Relaxed crystal structures

Ba2CeReO6 (C2/m), relaxed in r2SCAN+U:
{"group": "C2/m", "cell": {"a": 10.404, "b": 5.998, "c": 6.019, "beta": 125.4}, "sites": [["Ba", "4i", 0.2495, 0, 0.7501], ["Ce", "2a", 0, 0, 0], ["Re", "2d", 0, 0.5, 0.5], ["O", "4i", 0.2646, 0, 0.2952], ["O", "8j", 0.0156, 0.2641, 0.7508]]}

Ba2CeTaO6 (C2/m), relaxed in r2SCAN+U:
{"group": "C2/m", "cell": {"a": 10.589, "b": 6.073, "c": 6.136, "beta": 125.9}, "sites": [["Ba", "4i", 0.2484, 0, 0.7537], ["Ce", "2a", 0, 0, 0], ["Ta", "2d", 0, 0.5, 0.5], ["O", "4i", 0.2719, 0, 0.3376], ["O", "8j", 0.0357, 0.2683, 0.7625]]}

Ba2CeZrO6 (C2/m), relaxed in r2SCAN+U:
{"group": "C2/m", "cell": {"a": 10.562, "b": 6.085, "c": 6.129, "beta": 125.66}, "sites": [["Ba", "4i", 0.2493, 0, 0.7537], ["Ce", "2a", 0, 0, 0], ["Zr", "2d", 0, 0.5, 0.5], ["O", "4i", 0.2583, 0, 0.3204], ["O", "8j", 0.0333, 0.2569, 0.7744]]}

LaCeAl2O6 (R32), relaxed in r2SCAN+U:
{"group": "R32", "cell": {"a": 5.356, "c": 13.082}, "sites": [["La", "3a", 0, 0, 0], ["Ce", "3b", 0, 0, 0.5], ["Al", "6c", 0, 0, 0.2501], ["O", "9d", 0.5319, 0, 0], ["O", "9e", 0.4647, 0, 0.5]]}

LaCeSc2O6 (Pmc21), relaxed in r2SCAN+U:
{"group": "Pmc2_1", "cell": {"a": 8.073, "b": 5.652, "c": 5.802}, "sites": [["La", "2a", 0, 0.7385, 0.044], ["Ce", "2b", 0.5, 0.7615, 0.9474], ["Sc", "4c", 0.2515, 0.2502, -0.0018], ["O", "2a", 0, 0.8476, 0.466], ["O", "2b", 0.5, 0.6454, 0.536], ["O", "4c", 0.1987, 0.4514, 0.2966], ["O", "4c", 0.3052, 0.0476, 0.7014]]}

CeYSc2O6 (Pmc21), relaxed in r2SCAN+U:
{"group": "Pmc2_1", "cell": {"a": 7.989, "b": 5.519, "c": 5.761}, "sites": [["Y", "2a", 0, 0.7328, 0.06], ["Ce", "2b", 0.5, 0.7625, 0.9496], ["Sc", "4c", 0.2427, 0.247, -0.0006], ["O", "2a", 0, 0.8804, 0.4409], ["O", "2b", 0.5, 0.6502, 0.533], ["O", "4c", 0.1804, 0.4463, 0.3007], ["O", "4c", 0.3007, 0.06, 0.6914]]}

CeY2ScO6 (P-1), relaxed in r2SCAN+U:
{"group": "P-1", "cell": {"a": 6.702, "b": 6.637, "c": 6.643, "alpha": 92.39, "beta": 92.16, "gamma": 92.11}, "sites": [["Sc", "1a", 0, 0, 0], ["Sc", "1h", 0.5, 0.5, 0.5], ["Ce", "2i", 0.2459, 0.4296, 0.9377], ["Y", "2i", 0.936, 0.2454, 0.4347], ["Y", "2i", 0.4297, 0.9427, 0.2481], ["O", "2i", 0.4328, 0.5945, 0.2024], ["O", "2i", 0.1944, 0.4338, 0.5688], ["O", "2i", 0.5846, 0.1938, 0.4295], ["O", "2i", 0.3059, 0.0793, 0.9606], ["O", "2i", 0.9642, 0.2981, 0.1023], ["O", "2i", 0.0916, 0.9581, 0.3044]]}

CeYSc2O6 (Pmn21), relaxed in r2SCAN+U:
{"group": "Pmn2_1", "cell": {"a": 7.972, "b": 5.769, "c": 5.525}, "sites": [["Y", "2a", 0, 0.8145, 0.983], ["Ce", "2a", 0, 0.3017, 0.5174], ["Sc", "4b", 0.249, 0.7482, 0.5053], ["O", "2a", 0, 0.1979, 0.1119], ["O", "2a", 0, 0.7088, 0.3754], ["O", "4b", 0.1878, 0.0414, 0.7135], ["O", "4b", 0.1878, 0.5606, 0.8201]]}

LaCeLu2O6 (Pmc21), relaxed in r2SCAN+U:
{"group": "Pmc2_1", "cell": {"a": 8.352, "b": 5.798, "c": 6.004}, "sites": [["La", "2a", 0, 0.735, 0.05], ["Ce", "2b", 0.5, 0.7627, 0.9531], ["Lu", "4c", 0.2511, 0.2501, 0.0001], ["O", "2a", 0, 0.8693, 0.4504], ["O", "2b", 0.5, 0.6251, 0.555], ["O", "4c", 0.1868, 0.4437, 0.3041], ["O", "4c", 0.3152, 0.0591, 0.693]]}

Sr2CeZrO6 (P21/c), relaxed in r2SCAN+U:
{"group": "P2_1/n", "cell": {"a": 5.9, "b": 6.016, "c": 8.402, "beta": 89.83}, "sites": [["Sr", "4e", 0.4892, 0.0423, 0.2505], ["Ce", "2a", 0, 0, 0], ["Zr", "2d", 0, 0, 0.5], ["O", "4e", 0.5937, 0.4668, 0.2412], ["O", "4e", 0.2144, 0.3009, 0.0487], ["O", "4e", 0.1968, 0.2856, 0.4484]]}

CeYSc2O6 (Pmn21), relaxed in r2SCAN:
{"group": "Pmn2_1", "cell": {"a": 7.968, "b": 5.767, "c": 5.522}, "sites": [["Y", "2a", 0, 0.8149, 0.983], ["Ce", "2a", 0, 0.3022, 0.5177], ["Sc", "4b", 0.249, 0.7479, 0.5053], ["O", "2a", 0, 0.1979, 0.1127], ["O", "2a", 0, 0.7085, 0.3751], ["O", "4b", 0.1876, 0.0421, 0.7125], ["O", "4b", 0.1877, 0.5609, 0.8201]]}
